Relaxed point defects in CdBe3Se4 (Pna21)

Each is one defect in a periodic cell, named by the atoms that it adds and removes. Nearby atoms may have rearranged, and its site needn't be the most stable one. Unless it was free, the lattice is the bulk crystal's, which may come from another functional.

As in place of one Se atom (AsBe48Cd16Se63, charge +3), loosely relaxed in r2SCAN+rVV10:
128
Lattice="13.115 0 0 6.5575 0 -12.3651 0 15.2566 0" pbc="T T T"
Be 16.801 1.054 -12.357
Be 7.127 3.136 -12.357
Cd 10.413 8.639 -12.352
Be 16.891 12.403 -12.361
Cd 13.705 14.209 -12.358
Be 10.336 1.214 -12.275
Be 13.645 3.048 -12.342
Be 10.397 4.63 -12.336
Be 16.93 4.594 -12.331
Be 7.023 6.602 -12.316
Be 13.588 6.587 -12.319
Be 7.126 10.418 -12.329
Be 13.634 10.446 -12.332
Be 10.402 12.328 -12.211
As 8.302 14.829 -10.317
Se 16.617 0.87 -10.125
Se 13.804 3.149 -10.09
Se 7.281 3.309 -10.115
Se 10.572 4.53 -10.084
Se 17.076 4.454 -10.09
Se 13.345 6.71 -10.102
Se 6.754 6.759 -10.102
Se 13.762 10.379 -10.067
Se 7.207 10.5 -10.066
Se 16.985 12.422 -10.088
Se 10.075 1.196 -10.034
Se 10.626 12.2 -9.987
Se 10.484 8.814 -9.728
Se 17.067 8.868 -9.744
Se 13.785 13.946 -9.736
Cd 5.982 1.181 -9.432
Be 15.844 2.821 -9.253
Cd 15.808 6.596 -9.251
Cd 12.699 0.984 -9.198
Be 9.241 3.063 -9.163
Be 12.586 4.816 -9.221
Be 5.959 4.867 -9.237
Cd 9.208 6.601 -9.225
Be 12.643 8.617 -9.206
Be 6.091 8.662 -9.205
Be 15.831 10.612 -9.228
Be 5.708 11.758 -9.151
Be 12.689 12.089 -9.162
Be 15.931 14.21 -9.211
Be 9.31 10.566 -9.134
Be 9.739 13.868 -9.038
Se 15.804 2.816 -6.994
Se 9.219 2.871 -6.951
Se 5.943 4.796 -6.984
Se 12.509 4.798 -6.971
Se 6.354 8.52 -6.994
Se 12.914 8.516 -6.995
Se 15.708 10.764 -6.993
Se 5.868 12.078 -7.026
Se 9.675 14.315 -6.96
Se 16.185 14.338 -6.995
Se 9.146 10.764 -6.938
Se 12.451 12.045 -6.939
Se 5.958 1.212 -6.791
Se 12.465 1.265 -6.618
Se 9.193 6.375 -6.623
Se 15.757 6.371 -6.642
Cd 13.665 14.231 -6.267
Be 3.795 1.04 -6.195
Be 7.107 3.047 -6.162
Be 13.7 3.074 -6.157
Be 3.829 12.391 -6.178
Cd 7.151 14.221 -6.219
Be 10.295 1.074 -6.146
Be 3.844 4.585 -6.147
Be 10.406 4.604 -6.106
Be 7.032 6.575 -6.118
Be 13.599 6.581 -6.133
Cd 3.876 8.623 -6.148
Cd 10.448 8.619 -6.133
Be 7.117 10.417 -6.13
Be 13.701 10.404 -6.125
Be 10.42 12.361 -6.1
Se 3.514 0.903 -3.94
Se 9.971 0.89 -3.947
Se 7.213 3.159 -3.919
Se 13.83 3.219 -3.92
Se 10.52 4.45 -3.878
Se 3.966 4.458 -3.905
Se 6.74 6.723 -3.913
Se 13.302 6.736 -3.925
Se 7.124 10.447 -3.878
Se 13.716 10.424 -3.871
Se 3.858 12.39 -3.895
Se 10.418 12.397 -3.866
Se 7.179 13.99 -3.609
Se 13.673 14.036 -3.556
Be 2.702 14.194 -3.635
Se 3.896 8.862 -3.538
Se 10.453 8.862 -3.526
Cd 12.429 1.185 -3.19
Cd 6.004 1.013 -3.083
Be 2.715 2.847 -3.082
Be 9.235 2.832 -3.073
Be 5.98 4.808 -3.062
Be 12.542 4.838 -3.062
Cd 2.659 6.583 -3.089
Cd 9.215 6.585 -3.078
Be 12.509 12.12 -3.08
Be 5.99 12.211 -3.057
Be 9.336 14.196 -3.066
Be 12.612 8.648 -3.027
Be 6.051 8.652 -3.028
Be 2.688 10.633 -3.031
Be 9.234 10.642 -3.045
Se 9.18 2.84 -0.808
Se 2.656 2.869 -0.821
Se 5.938 4.8 -0.798
Se 12.482 4.837 -0.807
Se 6.329 8.532 -0.813
Se 12.892 8.532 -0.81
Se 2.571 10.807 -0.785
Se 9.087 10.788 -0.809
Se 12.354 11.989 -0.811
Se 5.811 12.127 -0.812
Se 9.618 14.347 -0.847
Cd 13.372 14.301 -0.741
Se 5.89 1.213 -0.459
Se 12.395 1.375 -0.518
Se 2.616 6.391 -0.472
Se 9.182 6.385 -0.464
Se 2.826 14.379 -0.147
Cd 10.399 8.651 -0.004

As in place of one Se atom (AsBe48Cd16Se63, charge +2, atomic moments summing to 0.6 μB), relaxed in r2SCAN+rVV10:
128
Lattice="13.115 0 0 6.5575 0 -12.3651 0 15.2566 0" pbc="T T T"
Be 7.124 10.449 -12.351
Be 10.431 12.389 -12.361
Be 16.937 12.425 -12.363
Be 16.851 1.047 -12.335
Be 13.661 3.05 -12.332
Be 7.106 3.093 -12.35
Be 10.399 4.582 -12.341
Be 16.942 4.591 -12.33
Be 7.033 6.599 -12.33
Be 13.59 6.582 -12.328
Be 13.687 10.431 -12.346
Se 9.8 0.884 -10.14
Se 16.594 0.896 -10.11
Se 13.799 3.156 -10.083
Se 7.239 3.29 -10.107
Se 10.548 4.413 -10.092
Se 17.065 4.473 -10.084
Se 13.304 6.709 -10.112
Se 6.758 6.764 -10.113
Se 13.747 10.409 -10.078
Se 7.191 10.511 -10.076
Se 10.567 12.313 -10.085
Se 16.98 12.448 -10.086
As 7.81 14.659 -9.892
Se 13.761 13.979 -9.766
Se 10.47 8.838 -9.744
Se 17.048 8.878 -9.745
Cd 12.613 0.997 -9.253
Cd 5.91 1.202 -9.28
Cd 9.237 6.562 -9.278
Cd 15.778 6.61 -9.265
Be 15.836 2.829 -9.24
Be 9.203 2.912 -9.209
Be 12.558 4.798 -9.231
Be 5.962 4.872 -9.236
Be 12.632 8.639 -9.222
Be 6.084 8.669 -9.219
Be 9.315 10.635 -9.195
Be 15.819 10.638 -9.227
Be 12.636 12.143 -9.215
Be 15.908 14.241 -9.2
Be 5.712 11.795 -9.148
Be 9.728 14.011 -9.081
Se 9.212 2.832 -6.973
Se 15.786 2.833 -6.981
Se 5.944 4.81 -6.98
Se 12.503 4.801 -6.979
Se 6.359 8.54 -7.009
Se 12.919 8.527 -7.008
Se 9.16 10.786 -6.979
Se 15.713 10.788 -6.992
Se 5.88 12.114 -7.024
Se 12.449 12.069 -6.979
Se 16.177 14.357 -6.999
Se 9.708 14.325 -6.944
Se 5.915 1.247 -6.661
Se 12.468 1.25 -6.665
Se 9.196 6.375 -6.66
Se 15.757 6.385 -6.652
Be 13.679 3.064 -6.156
Cd 3.875 8.644 -6.165
Cd 10.443 8.631 -6.169
Be 7.136 10.444 -6.153
Be 3.827 12.436 -6.16
Cd 13.696 14.222 -6.166
Cd 7.178 14.262 -6.198
Be 3.746 1.044 -6.142
Be 10.322 1.071 -6.122
Be 7.109 3.063 -6.137
Be 3.839 4.595 -6.142
Be 10.396 4.592 -6.137
Be 7.04 6.591 -6.136
Be 13.598 6.589 -6.14
Be 13.691 10.434 -6.138
Be 10.438 12.373 -6.104
Se 3.487 0.897 -3.923
Se 10.029 0.904 -3.924
Se 7.234 3.157 -3.893
Se 13.802 3.178 -3.915
Se 3.967 4.463 -3.903
Se 10.52 4.456 -3.9
Se 6.756 6.724 -3.927
Se 13.314 6.729 -3.929
Se 7.162 10.451 -3.9
Se 13.722 10.453 -3.876
Se 3.883 12.421 -3.901
Se 10.449 12.414 -3.863
Se 3.914 8.864 -3.553
Se 10.472 8.863 -3.556
Se 7.194 14.011 -3.588
Se 13.746 14.021 -3.542
Cd 5.963 1.022 -3.058
Cd 12.51 1.058 -3.112
Be 2.712 2.83 -3.09
Be 9.265 2.827 -3.063
Be 5.988 4.808 -3.068
Be 12.545 4.816 -3.074
Cd 2.673 6.594 -3.089
Cd 9.232 6.593 -3.089
Be 6.075 8.661 -3.053
Be 12.632 8.663 -3.051
Be 2.718 10.659 -3.06
Be 9.272 10.654 -3.059
Be 5.998 12.201 -3.084
Be 2.802 14.209 -3.077
Be 9.357 14.212 -3.06
Be 12.56 12.206 -3.049
Se 2.651 2.841 -0.824
Se 9.21 2.83 -0.798
Se 5.945 4.794 -0.804
Se 12.489 4.821 -0.812
Se 6.357 8.523 -0.834
Se 12.912 8.542 -0.83
Se 2.588 10.789 -0.811
Se 9.147 10.786 -0.818
Se 5.88 12.07 -0.841
Se 12.422 12.091 -0.784
Se 3.099 14.322 -0.836
Se 9.633 14.355 -0.837
Se 12.453 1.29 -0.475
Se 2.637 6.374 -0.464
Se 9.191 6.382 -0.469
Se 5.883 1.228 -0.397
Cd 0.556 14.27 -0.183
Be 3.704 1.043 -0.043
Cd 3.879 8.641 -0.008
Cd 10.427 8.644 -0.007
Cd 7.153 14.199 -0.031

As in place of one Se atom (AsBe48Cd16Se63, charge +1), loosely relaxed in r2SCAN+rVV10:
128
Lattice="13.115 0 0 6.5575 0 -12.3651 0 15.2566 0" pbc="T T T"
Be 10.417 4.555 -12.353
Cd 16.981 8.661 -12.359
Be 7.097 10.445 -12.356
Be 10.32 1 -12.35
Be 16.866 1.038 -12.329
Be 7.127 3.038 -12.339
Be 13.686 3.046 -12.333
Be 16.959 4.585 -12.329
Be 7.025 6.589 -12.345
Be 13.574 6.591 -12.333
Be 16.954 12.439 -12.346
Se 10.074 0.887 -10.1
Se 16.56 0.9 -10.111
Se 7.262 3.164 -10.086
Se 13.824 3.199 -10.083
Se 10.552 4.447 -10.097
Se 17.1 4.474 -10.079
Se 6.772 6.75 -10.117
Se 13.218 6.766 -10.119
Se 7.068 10.459 -10.068
Se 13.852 10.457 -10.089
As 10.562 11.868 -10.144
Se 16.992 12.445 -10.075
Se 10.571 9.309 -9.885
Se 7.165 14.009 -9.774
Se 17.021 8.834 -9.737
Se 13.71 13.99 -9.744
Cd 5.911 1.058 -9.283
Cd 9.226 6.561 -9.31
Cd 15.73 6.583 -9.295
Cd 12.575 1.046 -9.249
Be 9.285 2.829 -9.237
Be 15.846 2.836 -9.241
Be 6.005 4.808 -9.242
Be 12.564 4.814 -9.232
Be 6.038 8.661 -9.214
Be 12.724 8.758 -9.239
Be 15.892 10.666 -9.229
Be 12.6 12.135 -9.22
Be 5.94 12.218 -9.215
Be 15.877 14.214 -9.233
Be 9.002 10.772 -9.083
Be 9.057 14.582 -9.025
Se 9.244 2.842 -6.98
Se 15.799 2.829 -6.976
Se 5.967 4.806 -6.982
Se 12.523 4.8 -6.982
Se 6.342 8.532 -7.009
Se 12.914 8.539 -7.035
Se 15.706 10.797 -6.991
Se 5.846 12.094 -6.982
Se 12.429 12.088 -6.972
Se 9.616 14.364 -6.977
Se 16.184 14.363 -7.018
Se 9.09 10.8 -6.922
Se 5.925 1.248 -6.663
Se 9.237 6.434 -6.704
Se 15.753 6.377 -6.676
Se 12.488 1.242 -6.638
Be 10.421 4.604 -6.158
Be 7.044 6.603 -6.152
Cd 3.855 8.649 -6.192
Cd 10.458 8.698 -6.18
Be 13.678 10.457 -6.153
Cd 13.719 14.223 -6.156
Be 3.76 1.035 -6.132
Be 10.335 1.065 -6.117
Be 7.126 3.043 -6.146
Be 13.692 3.041 -6.139
Be 3.844 4.589 -6.148
Be 13.602 6.59 -6.149
Be 7.07 10.446 -6.112
Be 3.821 12.441 -6.15
Be 10.404 12.409 -6.148
Cd 7.105 14.226 -6.136
Se 3.489 0.889 -3.909
Se 10.049 0.91 -3.913
Se 7.256 3.159 -3.904
Se 13.816 3.172 -3.899
Se 3.979 4.464 -3.903
Se 10.527 4.48 -3.916
Se 6.785 6.72 -3.939
Se 13.325 6.732 -3.933
Se 7.154 10.45 -3.878
Se 13.705 10.454 -3.903
Se 3.883 12.418 -3.894
Se 10.444 12.433 -3.894
Se 3.921 8.85 -3.575
Se 10.472 8.867 -3.57
Se 7.198 14.012 -3.542
Se 13.764 14.016 -3.535
Cd 5.966 1.033 -3.066
Cd 12.531 1.039 -3.082
Be 2.73 2.819 -3.071
Be 9.283 2.836 -3.068
Be 6.01 4.803 -3.079
Be 12.558 4.81 -3.076
Cd 2.68 6.587 -3.085
Cd 9.246 6.603 -3.057
Be 6.085 8.656 -3.06
Be 12.633 8.666 -3.062
Be 2.703 10.651 -3.103
Be 9.278 10.67 -3.066
Be 5.997 12.204 -3.064
Be 12.554 12.216 -3.058
Be 2.817 14.197 -3.026
Be 9.361 14.222 -3.047
Se 2.542 10.75 -0.882
Se 2.681 2.805 -0.801
Se 9.238 2.834 -0.802
Se 5.957 4.794 -0.811
Se 12.515 4.796 -0.804
Se 6.361 8.526 -0.84
Se 12.897 8.523 -0.84
Se 9.167 10.794 -0.83
Se 5.89 12.052 -0.848
Se 12.418 12.09 -0.812
Se 3.116 14.284 -0.785
Se 9.625 14.357 -0.829
Se 12.479 1.242 -0.457
Se 5.927 1.238 -0.443
Se 2.643 6.36 -0.442
Se 9.191 6.384 -0.442
Cd 3.855 8.632 -0.113
Cd 0.612 14.227 -0.055
Be 7.156 10.446 0.001
Be 3.863 12.276 -0.001
Cd 7.136 14.195 -0.005

As in place of one Se atom (AsBe96Cd32Se127, charge -1), relaxed in r2SCAN+rVV10:
256
Lattice="13.115 0 12.3651 -13.115 0 12.3651 0 -15.2566 12.3651" pbc="T T T"
Se 0.639 -1.244 2.609
Be -0.565 -3.039 3.12
Se -3.486 -0.9 5.349
Se 3.072 -0.898 5.342
Se -0.7 -3.168 5.363
Be 0.554 -4.8 6.208
Be -2.724 -2.821 6.207
Be 3.832 -2.818 6.209
Cd 0.594 -1.036 6.189
Se 0.205 -8.525 8.441
Se 0.6 -4.797 8.472
Se -2.68 -2.83 8.47
Se 3.88 -2.829 8.473
Se -2.643 -6.383 8.803
Se -5.92 -1.243 8.799
Se 0.637 -1.247 8.802
Se 7.187 -1.242 8.798
Be -0.553 -10.45 9.3
Be -0.481 -6.586 9.315
Be -3.845 -4.585 9.311
Be 2.71 -4.581 9.313
Be -7.124 -3.038 9.31
Be -0.568 -3.041 9.317
Be 5.99 -3.04 9.309
Be -3.757 -1.037 9.315
Be 2.797 -1.036 9.321
Se -0.204 -6.728 11.531
Se 6.346 -6.726 11.534
Se -0.696 -3.161 11.538
Se -10.045 -0.899 11.525
Se -3.478 -0.899 11.531
Se 3.061 -0.897 11.52
Se 9.621 -0.901 11.536
Se -0.602 -10.458 11.567
Se -3.982 -4.457 11.552
Se 2.575 -4.448 11.552
Se -7.256 -3.164 11.555
Se 5.855 -3.171 11.551
Se -3.912 -8.864 11.897
Se 2.646 -8.864 11.895
Be 0.565 -12.218 12.392
Be -2.714 -10.665 12.399
Be 3.844 -10.663 12.401
Be 0.481 -8.665 12.402
Cd -2.68 -6.58 12.369
Cd 3.862 -6.574 12.37
Be -6.004 -4.803 12.388
Be 0.542 -4.79 12.393
Be 7.11 -4.802 12.389
Be -9.282 -2.819 12.386
Be -2.709 -2.825 12.391
Be 3.827 -2.803 12.394
Be 10.391 -2.821 12.387
Cd -5.949 -1.033 12.369
Cd 7.135 -1.035 12.369
Cd 0.602 -1.052 12.547
Se -3.068 -14.353 14.62
Se 0.7 -12.092 14.639
Se -2.578 -10.797 14.644
Se 3.975 -10.792 14.646
Se -6.353 -8.529 14.624
Se 0.204 -8.54 14.622
Se 6.764 -8.527 14.625
Se -5.966 -4.801 14.655
Se 0.594 -4.819 14.654
Se 7.168 -4.801 14.654
Se -9.238 -2.831 14.654
Se -2.694 -2.845 14.655
Se 3.906 -2.833 14.656
Se 10.439 -2.831 14.655
Se -9.208 -6.387 14.987
Se -2.643 -6.386 14.989
Se 3.92 -6.379 14.991
Se -5.921 -1.246 14.989
Se 7.198 -1.242 14.988
As 0.664 -1.296 15.072
Cd -0.588 -14.226 15.454
Be -3.831 -12.431 15.48
Be 2.726 -12.431 15.479
Be -7.114 -10.455 15.479
Be -0.552 -10.457 15.479
Be 6.002 -10.45 15.481
Cd -3.87 -8.661 15.456
Cd 2.687 -8.652 15.457
Be -7.045 -6.589 15.493
Be -0.473 -6.594 15.49
Be 6.079 -6.586 15.495
Be -10.404 -4.586 15.489
Be -3.852 -4.582 15.485
Be 2.703 -4.569 15.475
Be 9.273 -4.59 15.488
Be -7.124 -3.04 15.49
Be -0.564 -3.03 15.493
Be 5.994 -3.047 15.482
Be -10.316 -1.037 15.489
Be -3.742 -1.033 15.481
Be 2.779 -1.046 15.502
Be 9.356 -1.038 15.493
Se -3.873 -12.422 17.748
Se 2.678 -12.423 17.746
Se -7.159 -10.457 17.748
Se -0.599 -10.461 17.746
Se 5.955 -10.456 17.748
Se -6.77 -6.729 17.714
Se -0.202 -6.736 17.716
Se 6.348 -6.727 17.718
Se 12.912 -6.722 17.713
Se -10.536 -4.454 17.734
Se -3.991 -4.459 17.735
Se 9.141 -4.46 17.734
Se 2.571 -4.441 17.729
Se -7.26 -3.166 17.736
Se 5.863 -3.177 17.734
Se -3.474 -0.899 17.711
Se 3.116 -0.892 17.739
Se -0.722 -3.2 17.761
Se -0.633 -14.013 18.07
Se 5.923 -14.012 18.075
Se -10.473 -8.871 18.077
Se -3.913 -8.868 18.079
Se 2.645 -8.867 18.08
Se 9.198 -8.867 18.077
Cd 0.584 -1.018 18.412
Cd -9.25 -6.591 18.549
Cd -2.682 -6.581 18.541
Cd 3.858 -6.572 18.536
Cd 10.431 -6.593 18.547
Cd -5.951 -1.033 18.539
Cd 7.141 -1.035 18.541
Be -2.796 -14.216 18.587
Be 3.761 -14.215 18.585
Be -5.985 -12.21 18.583
Be 0.567 -12.215 18.583
Be 7.124 -12.212 18.58
Be -9.274 -10.674 18.579
Be -2.71 -10.666 18.582
Be 3.845 -10.666 18.581
Be 10.402 -10.669 18.579
Be -6.077 -8.667 18.586
Be 0.482 -8.669 18.587
Be 7.036 -8.665 18.587
Be -6.009 -4.805 18.571
Be 0.548 -4.804 18.579
Be 7.114 -4.804 18.571
Be -2.728 -2.828 18.581
Be 3.838 -2.814 18.578
Se -3.069 -14.354 20.804
Se 3.484 -14.351 20.801
Se -9.627 -14.346 20.816
Se -5.853 -12.081 20.829
Se 0.701 -12.088 20.824
Se 7.256 -12.086 20.827
Se -9.133 -10.792 20.828
Se -2.576 -10.797 20.827
Se 3.978 -10.797 20.826
Se 10.537 -10.797 20.826
Se -6.349 -8.524 20.808
Se 0.205 -8.529 20.808
Se 6.764 -8.529 20.809
Se -5.958 -4.798 20.839
Se 0.603 -4.801 20.846
Se 7.159 -4.796 20.839
Se -2.684 -2.828 20.848
Se 3.881 -2.832 20.846
Se 0.64 -1.249 21.095
Se -9.202 -6.381 21.168
Se -2.643 -6.383 21.166
Se 3.915 -6.386 21.164
Cd -7.143 -14.22 21.638
Cd 5.961 -14.223 21.641
Cd -10.428 -8.66 21.64
Cd -3.867 -8.664 21.639
Cd 2.688 -8.664 21.638
Cd 9.248 -8.662 21.64
Cd -0.585 -14.23 21.654
Be -10.388 -12.426 21.668
Be -3.829 -12.433 21.668
Be 2.723 -12.433 21.67
Be 9.281 -12.433 21.665
Be -0.551 -10.455 21.667
Be 6.003 -10.453 21.665
Be -7.109 -10.448 21.664
Be -7.041 -6.586 21.68
Be -0.48 -6.588 21.679
Be 6.076 -6.587 21.675
Be -3.845 -4.585 21.673
Be 2.714 -4.587 21.673
Be -0.558 -3.027 21.657
Be -3.767 -1.038 21.681
Be 2.782 -1.038 21.662
Se -10.434 -12.421 23.934
Se -3.879 -12.425 23.932
Se 2.676 -12.426 23.933
Se 9.237 -12.422 23.932
Se -7.16 -10.457 23.931
Se -0.603 -10.456 23.93
Se 5.957 -10.457 23.931
Se -0.206 -6.726 23.899
Se 6.349 -6.727 23.895
Se -3.977 -4.46 23.918
Se 2.581 -4.459 23.919
Se -0.7 -3.165 23.909
Se -0.627 -14.022 24.245
Se 12.479 -14.011 24.231
Se -7.189 -14.014 24.26
Se 5.926 -14.009 24.257
Se -3.917 -8.87 24.26
Se 2.641 -8.873 24.259
Cd -2.687 -6.594 24.73
Cd 3.869 -6.595 24.73
Cd 0.587 -1.027 24.716
Be -9.353 -14.216 24.765
Be -2.778 -14.214 24.781
Be 3.755 -14.229 24.769
Be 10.321 -14.216 24.762
Be -5.988 -12.214 24.763
Be 0.553 -12.228 24.775
Be 7.125 -12.215 24.766
Be -2.712 -10.671 24.765
Be 3.841 -10.676 24.764
Be -6.079 -8.665 24.77
Be 0.478 -8.67 24.77
Be 7.039 -8.666 24.769
Be 0.553 -4.8 24.75
Se -9.625 -14.352 26.987
Se 3.497 -14.353 26.987
Se -3.064 -14.342 26.995
Se -5.859 -12.079 27.008
Se 0.683 -12.098 27.015
Se 7.262 -12.086 27.01
Se -2.579 -10.796 27.009
Se 3.978 -10.8 27.008
Se 0.203 -8.528 26.989
Se 0.6 -4.795 27.018
Se -2.64 -6.386 27.352
Cd -0.521 -14.342 27.804
Cd -7.137 -14.22 27.817
Cd 5.957 -14.219 27.822
Be -3.828 -12.44 27.844
Be 2.711 -12.443 27.835
Be -0.549 -10.464 27.844
Cd -3.868 -8.667 27.82
Cd 2.682 -8.673 27.819
Be -0.479 -6.59 27.857
Se -3.886 -12.421 30.114
Se 2.677 -12.427 30.115
Se -0.602 -10.45 30.114
Se 5.936 -14.003 30.446
Se -0.655 -13.977 30.457
Be 0.478 -8.664 30.95
Be -2.794 -14.21 30.956
Be 3.77 -14.214 30.961
Be 0.56 -12.212 30.952
Se -3.08 -14.355 33.179
Se 0.705 -12.076 33.201
Cd -0.576 -14.241 33.957
